Relaxed structures from a DFT study of MoO2Cl2 adsorbed on TiN(111), with a full layer of O in the places of the next N

They can include metastable forms and reference structures, such as a clean host or a free molecule. Learned potentials proposed many of the starting structures, and made any amorphous part.

A slab (Cl2MoN36O26Ti48), relaxed in r2SCAN+rVV10 with the first 48 atoms held:
113
Lattice="10.3475 0 0 -5.1737 8.9612 0 0 0 30" pbc="T T F"
O 1.725 0 5
O 6.898 0 5
O -0.862 1.494 5
O 4.311 1.494 5
O 1.725 2.987 5
O 6.898 2.987 5
O -0.862 4.481 5
O 4.311 4.481 5
O -3.449 5.974 5
O 1.725 5.974 5
O -0.862 7.468 5
O 4.311 7.468 5
Ti 3.449 0 5.95
Ti 8.623 0 5.95
Ti 0.862 1.494 5.95
Ti 6.036 1.494 5.95
Ti -1.725 2.987 5.95
Ti 3.449 2.987 5.95
Ti 0.862 4.481 5.95
Ti 6.036 4.481 5.95
Ti -1.725 5.974 5.95
Ti 3.449 5.974 5.95
Ti -4.311 7.468 5.95
Ti 0.862 7.468 5.95
N 0 0 7.17
N 5.174 0 7.17
N 2.587 1.494 7.17
N 7.761 1.494 7.17
N 0 2.987 7.17
N 5.174 2.987 7.17
N -2.587 4.481 7.17
N 2.587 4.481 7.17
N 0 5.974 7.17
N 5.174 5.974 7.17
N -2.587 7.468 7.17
N 2.587 7.468 7.17
Ti 1.725 0 8.389
Ti 6.898 0 8.389
Ti -0.862 1.494 8.389
Ti 4.311 1.494 8.389
Ti 1.725 2.987 8.389
Ti 6.898 2.987 8.389
Ti -0.862 4.481 8.389
Ti 4.311 4.481 8.389
Ti -3.449 5.974 8.389
Ti 1.725 5.974 8.389
Ti -0.862 7.468 8.389
Ti 4.311 7.468 8.389
N 3.451 0.002 9.617
N 8.622 0.008 9.613
N 0.86 1.5 9.613
N 6.043 1.497 9.614
N -1.724 2.989 9.603
N 3.437 2.988 9.596
N 0.858 4.476 9.614
N 6.043 4.482 9.613
N -1.726 5.969 9.615
N 3.451 5.977 9.617
N -4.304 7.457 9.596
N 0.87 7.482 9.596
Ti 5.201 0.006 10.826
Ti 2.576 1.516 10.83
Ti 5.135 2.99 10.776
Ti 2.575 4.464 10.822
Ti 0.023 6.014 10.774
Ti 5.199 5.976 10.832
Ti -2.595 7.45 10.825
Ti 2.578 7.494 10.826
Ti -5.152 8.929 10.776
Ti 7.789 1.542 10.879
Ti -0.05 2.991 10.872
Ti -2.558 4.44 10.874
N -0.833 1.45 12.014
N 6.846 2.991 12.014
N -0.835 4.531 12.014
N 6.898 0 12.059
N 4.305 1.501 12.058
N 1.73 2.99 12.055
N 4.305 4.477 12.059
N -3.449 5.98 12.059
N 1.724 5.987 12.053
N -0.852 7.473 12.055
N 4.322 7.466 12.059
N -3.448 8.953 12.06
Ti 8.642 0.05 13.212
Ti 0.822 1.508 13.209
Ti 6.069 1.535 13.211
Ti 0.822 4.483 13.206
Ti 6.076 4.453 13.217
Ti -1.706 5.933 13.215
Ti 3.463 5.985 13.347
Ti 3.45 0.017 13.355
Ti 3.473 3.005 13.368
Ti -4.309 7.495 13.37
Ti 0.859 7.465 13.373
O -0.001 0.004 14.236
O 2.599 1.497 14.215
O 5.176 2.988 14.236
O 2.599 4.486 14.212
O 0.003 5.978 14.232
O 5.166 5.985 14.217
O -2.586 7.482 14.217
O 2.581 7.454 14.22
O -0.009 8.95 14.219
O 7.749 1.48 14.366
O 0.018 2.993 14.35
O -2.596 4.501 14.367
Ti 8.622 2.985 14.916
O -1.463 2.973 16.755
O 1.137 1.623 17.257
Cl 1.293 4.817 17.293
Mo 0.153 2.915 17.625
Cl -0.167 2.923 19.847

A slab (Cl2MoN36O26Ti48), relaxed in r2SCAN+rVV10 with the first 48 atoms held:
113
Lattice="10.3475 0 0 -5.1737 8.9612 0 0 0 30" pbc="T T F"
O 1.725 0 5
O 6.898 0 5
O -0.862 1.494 5
O 4.311 1.494 5
O 1.725 2.987 5
O 6.898 2.987 5
O -0.862 4.481 5
O 4.311 4.481 5
O -3.449 5.974 5
O 1.725 5.974 5
O -0.862 7.468 5
O 4.311 7.468 5
Ti 3.449 0 5.95
Ti 8.623 0 5.95
Ti 0.862 1.494 5.95
Ti 6.036 1.494 5.95
Ti -1.725 2.987 5.95
Ti 3.449 2.987 5.95
Ti 0.862 4.481 5.95
Ti 6.036 4.481 5.95
Ti -1.725 5.974 5.95
Ti 3.449 5.974 5.95
Ti -4.311 7.468 5.95
Ti 0.862 7.468 5.95
N 0 0 7.17
N 5.174 0 7.17
N 2.587 1.494 7.17
N 7.761 1.494 7.17
N 0 2.987 7.17
N 5.174 2.987 7.17
N -2.587 4.481 7.17
N 2.587 4.481 7.17
N 0 5.974 7.17
N 5.174 5.974 7.17
N -2.587 7.468 7.17
N 2.587 7.468 7.17
Ti 1.725 0 8.389
Ti 6.898 0 8.389
Ti -0.862 1.494 8.389
Ti 4.311 1.494 8.389
Ti 1.725 2.987 8.389
Ti 6.898 2.987 8.389
Ti -0.862 4.481 8.389
Ti 4.311 4.481 8.389
Ti -3.449 5.974 8.389
Ti 1.725 5.974 8.389
Ti -0.862 7.468 8.389
Ti 4.311 7.468 8.389
N 3.45 0.003 9.617
N 8.622 0.007 9.614
N 0.86 1.5 9.613
N 6.043 1.497 9.614
N -1.724 2.989 9.604
N 3.436 2.988 9.596
N 0.857 4.477 9.614
N 6.043 4.482 9.613
N -1.726 5.968 9.615
N 3.451 5.977 9.617
N -4.304 7.457 9.596
N 0.87 7.482 9.595
Ti 5.201 0.005 10.826
Ti 2.576 1.516 10.83
Ti 5.135 2.99 10.777
Ti 2.574 4.464 10.823
Ti 0.022 6.014 10.775
Ti 5.199 5.976 10.831
Ti -2.596 7.449 10.825
Ti 2.577 7.493 10.827
Ti -5.152 8.928 10.776
Ti 7.789 1.542 10.879
Ti -0.05 2.992 10.873
Ti -2.558 4.44 10.874
N -0.833 1.449 12.013
N 6.845 2.991 12.014
N -0.834 4.53 12.014
N 6.898 0 12.059
N 4.305 1.501 12.058
N 1.73 2.99 12.056
N 4.305 4.478 12.059
N -3.45 5.98 12.059
N 1.724 5.987 12.054
N -0.851 7.473 12.055
N 4.321 7.466 12.058
N -3.448 8.953 12.059
Ti 8.643 0.05 13.213
Ti 0.82 1.508 13.209
Ti 6.07 1.536 13.213
Ti 0.822 4.483 13.206
Ti 6.076 4.453 13.216
Ti -1.704 5.937 13.213
Ti 3.451 0.017 13.347
Ti 3.464 5.984 13.348
Ti 3.472 3.004 13.369
Ti -4.307 7.494 13.369
Ti 0.861 7.465 13.376
O -0.001 0.002 14.236
O 2.6 1.495 14.214
O 5.176 2.988 14.236
O 2.598 4.486 14.214
O 0.002 5.979 14.233
O 5.167 5.985 14.218
O -2.587 7.482 14.218
O 2.581 7.454 14.221
O -0.009 8.95 14.22
O 7.753 1.483 14.365
O 0.013 2.991 14.354
O -2.595 4.5 14.367
Ti -1.724 2.991 14.918
O -1.537 2.987 16.776
Cl 1.266 1.237 17.32
Cl 1.251 4.764 17.334
Mo -0.036 2.993 17.826
O -0.324 2.983 19.467

A slab (Cl2MoN36O26Ti48), relaxed in r2SCAN+rVV10 with the first 48 atoms held:
113
Lattice="10.3475 0 0 -5.1737 8.9612 0 0 0 30" pbc="T T F"
O 1.725 0 5
O 6.898 0 5
O -0.862 1.494 5
O 4.311 1.494 5
O 1.725 2.987 5
O 6.898 2.987 5
O -0.862 4.481 5
O 4.311 4.481 5
O -3.449 5.974 5
O 1.725 5.974 5
O -0.862 7.468 5
O 4.311 7.468 5
Ti 3.449 0 5.95
Ti 8.623 0 5.95
Ti 0.862 1.494 5.95
Ti 6.036 1.494 5.95
Ti -1.725 2.987 5.95
Ti 3.449 2.987 5.95
Ti 0.862 4.481 5.95
Ti 6.036 4.481 5.95
Ti -1.725 5.974 5.95
Ti 3.449 5.974 5.95
Ti -4.311 7.468 5.95
Ti 0.862 7.468 5.95
N 0 0 7.17
N 5.174 0 7.17
N 2.587 1.494 7.17
N 7.761 1.494 7.17
N 0 2.987 7.17
N 5.174 2.987 7.17
N -2.587 4.481 7.17
N 2.587 4.481 7.17
N 0 5.974 7.17
N 5.174 5.974 7.17
N -2.587 7.468 7.17
N 2.587 7.468 7.17
Ti 1.725 0 8.389
Ti 6.898 0 8.389
Ti -0.862 1.494 8.389
Ti 4.311 1.494 8.389
Ti 1.725 2.987 8.389
Ti 6.898 2.987 8.389
Ti -0.862 4.481 8.389
Ti 4.311 4.481 8.389
Ti -3.449 5.974 8.389
Ti 1.725 5.974 8.389
Ti -0.862 7.468 8.389
Ti 4.311 7.468 8.389
N 3.445 0.004 9.617
N 8.629 0.004 9.615
N 0.869 1.492 9.617
N 6.032 1.501 9.612
N 3.447 2.984 9.605
N 8.609 2.992 9.598
N 0.87 4.482 9.612
N 6.03 4.48 9.613
N -1.724 5.982 9.615
N 3.451 5.969 9.612
N -4.301 7.484 9.6
N 0.873 7.458 9.598
Ti 0.029 0.003 10.848
Ti 7.749 1.511 10.813
Ti -0.033 2.987 10.764
Ti 7.746 4.476 10.829
Ti 0.019 5.974 10.815
Ti 5.196 6.016 10.776
Ti -2.599 7.493 10.85
Ti 2.59 7.451 10.829
Ti 0.018 8.932 10.765
Ti 2.613 1.538 10.891
Ti 5.126 3.001 10.866
Ti 2.623 4.447 10.866
N 4.343 1.44 12.008
N 1.663 2.988 12.007
N 6.908 2.985 12.042
N -0.871 4.48 12.048
N 4.341 4.532 12.007
N 1.718 5.982 12.043
N 1.728 8.952 12.049
N 1.731 0.009 12.078
N -0.864 1.502 12.058
N -3.45 5.989 12.068
N -0.857 7.469 12.064
N 4.325 7.474 12.066
Ti 5.995 1.505 13.195
Ti 0.895 4.452 13.193
Ti 5.996 4.483 13.195
Ti 3.474 5.943 13.2
Ti 3.449 0.078 13.262
Ti 0.933 1.532 13.263
Ti -4.313 7.47 13.334
Ti 8.637 0.01 13.364
Ti -1.697 2.992 13.358
Ti -1.723 5.993 13.382
Ti 0.856 7.493 13.358
O 5.186 0.009 14.229
O 10.332 0.011 14.218
O 7.776 1.493 14.206
O 0.004 3.001 14.227
O -2.565 4.477 14.195
O -0.007 5.986 14.209
O -2.581 7.45 14.236
O 2.576 7.484 14.202
O 5.21 2.968 14.278
O 2.553 4.503 14.281
O 2.601 1.518 14.42
O 5.128 5.904 14.386
Ti 3.516 3.102 14.946
O 4.017 3.931 16.477
O 6.728 5.286 16.625
Mo 5.089 5.456 16.805
Cl 4.337 7.591 16.882
Cl 4.915 5.173 19.043

A slab (Cl2MoN36O26Ti48, net moment 1 μB), relaxed in r2SCAN+rVV10 with the first 48 atoms held:
113
Lattice="10.3475 0 0 -5.1737 8.9612 0 0 0 30" pbc="T T F"
O 1.725 0 5
O 6.898 0 5
O -0.862 1.494 5
O 4.311 1.494 5
O 1.725 2.987 5
O 6.898 2.987 5
O -0.862 4.481 5
O 4.311 4.481 5
O -3.449 5.974 5
O 1.725 5.974 5
O -0.862 7.468 5
O 4.311 7.468 5
Ti 3.449 0 5.95
Ti 8.623 0 5.95
Ti 0.862 1.494 5.95
Ti 6.036 1.494 5.95
Ti -1.725 2.987 5.95
Ti 3.449 2.987 5.95
Ti 0.862 4.481 5.95
Ti 6.036 4.481 5.95
Ti -1.725 5.974 5.95
Ti 3.449 5.974 5.95
Ti -4.311 7.468 5.95
Ti 0.862 7.468 5.95
N 0 0 7.17
N 5.174 0 7.17
N 2.587 1.494 7.17
N 7.761 1.494 7.17
N 0 2.987 7.17
N 5.174 2.987 7.17
N -2.587 4.481 7.17
N 2.587 4.481 7.17
N 0 5.974 7.17
N 5.174 5.974 7.17
N -2.587 7.468 7.17
N 2.587 7.468 7.17
Ti 1.725 0 8.389
Ti 6.898 0 8.389
Ti -0.862 1.494 8.389
Ti 4.311 1.494 8.389
Ti 1.725 2.987 8.389
Ti 6.898 2.987 8.389
Ti -0.862 4.481 8.389
Ti 4.311 4.481 8.389
Ti -3.449 5.974 8.389
Ti 1.725 5.974 8.389
Ti -0.862 7.468 8.389
Ti 4.311 7.468 8.389
N 3.45 0.003 9.617
N 8.622 0.008 9.613
N 0.86 1.501 9.613
N 6.043 1.497 9.613
N -1.724 2.989 9.603
N 3.436 2.989 9.597
N 0.858 4.476 9.614
N 6.043 4.482 9.613
N -1.726 5.968 9.614
N 3.451 5.977 9.617
N -4.304 7.457 9.597
N 0.871 7.482 9.596
Ti 5.201 0.007 10.826
Ti 2.575 1.516 10.83
Ti 5.136 2.991 10.774
Ti 2.574 4.465 10.823
Ti 0.022 6.014 10.771
Ti 5.199 5.975 10.83
Ti -2.595 7.449 10.824
Ti 2.578 7.494 10.826
Ti -5.152 8.929 10.773
Ti 7.788 1.542 10.878
Ti -0.05 2.992 10.872
Ti -2.558 4.441 10.873
N -0.832 1.448 12.01
N 6.844 2.991 12.012
N -0.833 4.532 12.011
N 6.899 0.002 12.059
N 4.306 1.501 12.058
N 1.729 2.99 12.057
N 4.305 4.478 12.059
N -3.449 5.979 12.058
N 1.724 5.987 12.054
N -0.852 7.473 12.055
N 4.321 7.466 12.058
N -3.448 8.954 12.059
Ti 8.641 0.056 13.216
Ti 0.816 1.514 13.215
Ti 6.076 1.537 13.216
Ti 0.817 4.479 13.211
Ti 6.08 4.452 13.218
Ti -1.706 5.932 13.215
Ti 3.451 0.017 13.359
Ti 3.474 3.004 13.368
Ti 3.463 5.985 13.358
Ti -4.309 7.497 13.365
Ti 0.859 7.463 13.371
O -0.002 0.003 14.232
O 2.6 1.494 14.21
O 5.177 2.988 14.234
O 2.599 4.489 14.209
O 0.001 5.979 14.229
O 5.167 5.985 14.215
O -2.586 7.483 14.214
O 2.583 7.454 14.217
O -0.01 8.951 14.216
O 0.007 2.991 14.342
O 7.753 1.483 14.36
O -2.595 4.5 14.361
Ti -1.724 2.992 14.948
O -1.567 2.99 16.767
Cl 1.244 1.236 17.361
Cl 1.27 4.703 17.365
Mo -0.086 2.979 17.91
O -0.31 2.979 19.559

A slab (Cl2MoN36O26Ti48, net moment 0.8 μB), relaxed in rev-vdW-DF2 with the first 48 atoms held:
113
Lattice="10.362 0 0 -5.181 8.9737 0 0 0 30.042" pbc="T T F"
O 1.727 0 5.007
O 6.908 0 5.007
O -0.863 1.496 5.007
O 4.317 1.496 5.007
O 1.727 2.991 5.007
O 6.908 2.991 5.007
O -0.863 4.487 5.007
O 4.317 4.487 5.007
O -3.454 5.982 5.007
O 1.727 5.982 5.007
O -0.863 7.479 5.007
O 4.317 7.479 5.007
Ti 3.454 0 5.958
Ti 8.635 0 5.958
Ti 0.863 1.496 5.958
Ti 6.045 1.496 5.958
Ti -1.727 2.991 5.958
Ti 3.454 2.991 5.958
Ti 0.863 4.487 5.958
Ti 6.045 4.487 5.958
Ti -1.727 5.982 5.958
Ti 3.454 5.982 5.958
Ti -4.317 7.479 5.958
Ti 0.863 7.479 5.958
N 0 0 7.18
N 5.181 0 7.18
N 2.591 1.496 7.18
N 7.772 1.496 7.18
N 0 2.991 7.18
N 5.181 2.991 7.18
N -2.591 4.487 7.18
N 2.591 4.487 7.18
N 0 5.982 7.18
N 5.181 5.982 7.18
N -2.591 7.479 7.18
N 2.591 7.479 7.18
Ti 1.727 0 8.401
Ti 6.908 0 8.401
Ti -0.863 1.496 8.401
Ti 4.317 1.496 8.401
Ti 1.727 2.991 8.401
Ti 6.908 2.991 8.401
Ti -0.863 4.487 8.401
Ti 4.317 4.487 8.401
Ti -3.454 5.982 8.401
Ti 1.727 5.982 8.401
Ti -0.863 7.479 8.401
Ti 4.317 7.479 8.401
N 3.455 0.002 9.63
N 8.634 0.007 9.626
N 0.861 1.502 9.625
N 6.051 1.498 9.627
N -1.727 2.993 9.617
N 3.441 2.993 9.609
N 0.859 4.483 9.627
N 6.051 4.488 9.626
N -1.729 5.977 9.627
N 3.456 5.985 9.63
N -4.31 7.467 9.609
N 0.872 7.492 9.609
Ti 5.205 0.005 10.841
Ti 2.581 1.516 10.844
Ti 5.144 2.994 10.794
Ti 2.58 4.472 10.838
Ti 0.021 6.021 10.791
Ti 5.204 5.984 10.846
Ti -2.598 7.462 10.84
Ti 2.582 7.501 10.842
Ti -5.16 8.942 10.792
Ti 7.798 1.541 10.889
Ti -0.046 2.996 10.883
Ti -2.564 4.45 10.885
N -0.837 1.455 12.029
N 6.86 2.995 12.032
N -0.838 4.532 12.03
N 6.908 0.001 12.074
N 4.312 1.503 12.073
N 1.732 2.994 12.07
N 4.312 4.484 12.075
N -3.454 5.988 12.074
N 1.727 5.994 12.069
N -0.854 7.483 12.07
N 4.326 7.477 12.073
N -3.453 8.967 12.074
Ti 8.657 0.048 13.231
Ti 0.822 1.508 13.226
Ti 6.078 1.538 13.232
Ti 0.823 4.491 13.223
Ti 6.082 4.458 13.235
Ti -1.705 5.947 13.231
Ti 3.457 0.016 13.366
Ti 3.474 3.007 13.382
Ti 3.468 5.991 13.366
Ti -4.313 7.501 13.383
Ti 0.863 7.477 13.389
O 2.6 1.498 14.242
O 2.599 4.491 14.242
O 5.176 5.992 14.246
O -2.59 7.49 14.245
O 2.586 7.466 14.248
O -0.008 8.964 14.247
O -0.001 0.004 14.26
O 5.184 2.992 14.261
O 0.002 5.984 14.258
O 7.765 1.486 14.39
O 0.009 2.994 14.372
O -2.597 4.504 14.392
Ti -1.724 2.995 14.965
O -1.54 2.987 16.828
Cl 1.248 1.205 17.453
Cl 1.272 4.724 17.464
Mo -0.066 2.972 17.94
O -0.388 2.969 19.587

A slab (Cl2MoN36O26Ti48, net moment 0.9 μB), relaxed in vdW-DF2 with the first 48 atoms held:
113
Lattice="10.6041 0 0 -5.3021 9.1834 0 0 0 30.744" pbc="T T F"
O 1.768 0 5.124
O 7.069 0 5.124
O -0.883 1.531 5.124
O 4.418 1.531 5.124
O 1.768 3.061 5.124
O 7.069 3.061 5.124
O -0.883 4.592 5.124
O 4.418 4.592 5.124
O -3.535 6.122 5.124
O 1.768 6.122 5.124
O -0.883 7.653 5.124
O 4.418 7.653 5.124
Ti 3.534 0 6.098
Ti 8.837 0 6.098
Ti 0.883 1.531 6.098
Ti 6.186 1.531 6.098
Ti -1.768 3.061 6.098
Ti 3.534 3.061 6.098
Ti 0.883 4.592 6.098
Ti 6.186 4.592 6.098
Ti -1.768 6.122 6.098
Ti 3.534 6.122 6.098
Ti -4.418 7.653 6.098
Ti 0.883 7.653 6.098
N 0 0 7.348
N 5.302 0 7.348
N 2.651 1.531 7.348
N 7.953 1.531 7.348
N 0 3.061 7.348
N 5.302 3.061 7.348
N -2.651 4.592 7.348
N 2.651 4.592 7.348
N 0 6.122 7.348
N 5.302 6.122 7.348
N -2.651 7.653 7.348
N 2.651 7.653 7.348
Ti 1.768 0 8.597
Ti 7.069 0 8.597
Ti -0.883 1.531 8.597
Ti 4.418 1.531 8.597
Ti 1.768 3.061 8.597
Ti 7.069 3.061 8.597
Ti -0.883 4.592 8.597
Ti 4.418 4.592 8.597
Ti -3.535 6.122 8.597
Ti 1.768 6.122 8.597
Ti -0.883 7.653 8.597
Ti 4.418 7.653 8.597
N 0.882 1.534 9.849
N -1.768 3.062 9.833
N 3.522 3.063 9.828
N -4.41 7.641 9.828
N 0.892 7.667 9.827
N 3.535 0.002 9.858
N 8.837 0.004 9.85
N 6.189 1.533 9.851
N 0.881 4.589 9.85
N 6.19 4.592 9.85
N -1.769 6.119 9.851
N 3.536 6.124 9.858
Ti 0.03 6.178 11.048
Ti 5.33 9.134 11.048
Ti 2.642 1.565 11.098
Ti -0.069 3.065 11.144
Ti 5.246 3.062 11.051
Ti -2.614 4.535 11.148
Ti 2.639 4.562 11.091
Ti 5.336 6.131 11.1
Ti -2.671 7.628 11.094
Ti 2.629 7.681 11.095
Ti 0.035 9.18 11.095
Ti 7.99 1.595 11.151
N -0.85 1.476 12.292
N 1.769 3.063 12.348
N 7.007 3.064 12.296
N -0.851 4.651 12.293
N 1.763 6.138 12.348
N -0.869 7.656 12.349
N 7.071 0.003 12.354
N 4.412 1.543 12.351
N 4.41 4.582 12.354
N -3.534 6.124 12.353
N 4.432 7.653 12.351
N -3.539 9.171 12.353
Ti 8.848 0.065 13.53
Ti 0.831 1.559 13.522
Ti 6.239 1.573 13.532
Ti 0.831 4.579 13.52
Ti 6.244 4.562 13.533
Ti -1.755 6.068 13.529
Ti 3.538 0.018 13.634
Ti 3.548 6.132 13.634
Ti 3.563 3.077 13.795
Ti 0.877 7.641 13.796
Ti -4.417 7.683 13.793
O 2.668 1.542 14.548
O 0.002 -0.001 14.577
O 5.3 3.062 14.58
O 2.666 4.589 14.55
O 0.004 6.129 14.576
O 5.3 6.143 14.552
O 2.637 7.64 14.555
O -2.66 7.668 14.554
O -0.004 9.165 14.556
O 7.96 1.542 14.703
O -0.02 3.064 14.672
O -2.645 4.588 14.705
Ti -1.762 3.065 15.339
O -1.557 3.058 17.205
Cl 1.263 1.224 17.856
Cl 1.329 4.782 17.878
Mo -0.08 3.025 18.391
O -0.38 3.019 20.063

A slab (N36O24Ti48), relaxed in vdW-DF2 with the first 48 atoms held:
108
Lattice="10.6041 0 0 -5.3021 9.1834 0 0 0 30.744" pbc="T T F"
O 1.768 0 5.124
O 7.069 0 5.124
O -0.883 1.531 5.124
O 4.418 1.531 5.124
O 1.768 3.061 5.124
O 7.069 3.061 5.124
O -0.883 4.592 5.124
O 4.418 4.592 5.124
O -3.535 6.122 5.124
O 1.768 6.122 5.124
O -0.883 7.653 5.124
O 4.418 7.653 5.124
Ti 3.534 0 6.098
Ti 8.837 0 6.098
Ti 0.883 1.531 6.098
Ti 6.186 1.531 6.098
Ti -1.768 3.061 6.098
Ti 3.534 3.061 6.098
Ti 0.883 4.592 6.098
Ti 6.186 4.592 6.098
Ti -1.768 6.122 6.098
Ti 3.534 6.122 6.098
Ti -4.418 7.653 6.098
Ti 0.883 7.653 6.098
N 0 0 7.348
N 5.302 0 7.348
N 2.651 1.531 7.348
N 7.953 1.531 7.348
N 0 3.061 7.348
N 5.302 3.061 7.348
N -2.651 4.592 7.348
N 2.651 4.592 7.348
N 0 6.122 7.348
N 5.302 6.122 7.348
N -2.651 7.653 7.348
N 2.651 7.653 7.348
Ti 1.768 0 8.597
Ti 7.069 0 8.597
Ti -0.883 1.531 8.597
Ti 4.418 1.531 8.597
Ti 1.768 3.061 8.597
Ti 7.069 3.061 8.597
Ti -0.883 4.592 8.597
Ti 4.418 4.592 8.597
Ti -3.535 6.122 8.597
Ti 1.768 6.122 8.597
Ti -0.883 7.653 8.597
Ti 4.418 7.653 8.597
N -1.767 3.062 9.836
N 3.523 3.063 9.828
N -4.411 7.643 9.828
N 0.891 7.665 9.827
N 3.535 0.002 9.858
N 8.837 0.005 9.851
N 0.881 1.535 9.85
N 6.19 1.534 9.851
N 0.88 4.589 9.851
N 6.19 4.592 9.85
N -1.768 6.118 9.851
N 3.536 6.123 9.858
Ti 2.643 1.564 11.096
Ti -0.066 3.064 11.15
Ti 5.248 3.062 11.055
Ti 2.641 4.564 11.09
Ti 5.335 6.132 11.096
Ti 0.03 6.175 11.056
Ti -2.67 7.63 11.09
Ti 2.63 7.679 11.091
Ti -5.274 9.137 11.055
Ti 0.033 9.179 11.091
Ti 7.989 1.593 11.154
Ti -2.615 4.536 11.15
N -0.855 1.486 12.306
N 4.412 1.543 12.348
N 1.774 3.063 12.35
N 7.017 3.064 12.306
N -0.856 4.641 12.306
N -3.537 6.129 12.349
N 1.762 6.136 12.346
N -0.869 7.656 12.347
N 4.432 7.654 12.348
N 4.411 4.582 12.351
N -3.539 9.172 12.351
N 1.766 9.181 12.35
Ti 8.852 0.053 13.526
Ti 0.839 1.553 13.527
Ti 6.224 1.57 13.526
Ti 0.839 4.583 13.525
Ti 6.228 4.564 13.527
Ti -1.753 6.079 13.526
Ti 3.537 0.015 13.622
Ti 3.546 6.132 13.622
Ti 3.553 3.076 13.789
Ti 0.88 7.647 13.79
Ti -4.415 7.676 13.788
O 2.672 1.54 14.555
O 5.294 3.062 14.58
O 2.67 4.59 14.557
O 0.007 6.134 14.578
O 5.299 6.145 14.555
O 2.636 7.639 14.558
O -2.662 7.668 14.557
O -5.297 9.177 14.58
O -0.005 9.164 14.558
O 7.938 1.504 14.729
O 0.037 3.064 14.731
O -2.667 4.625 14.731
Ti -1.765 3.065 15.143
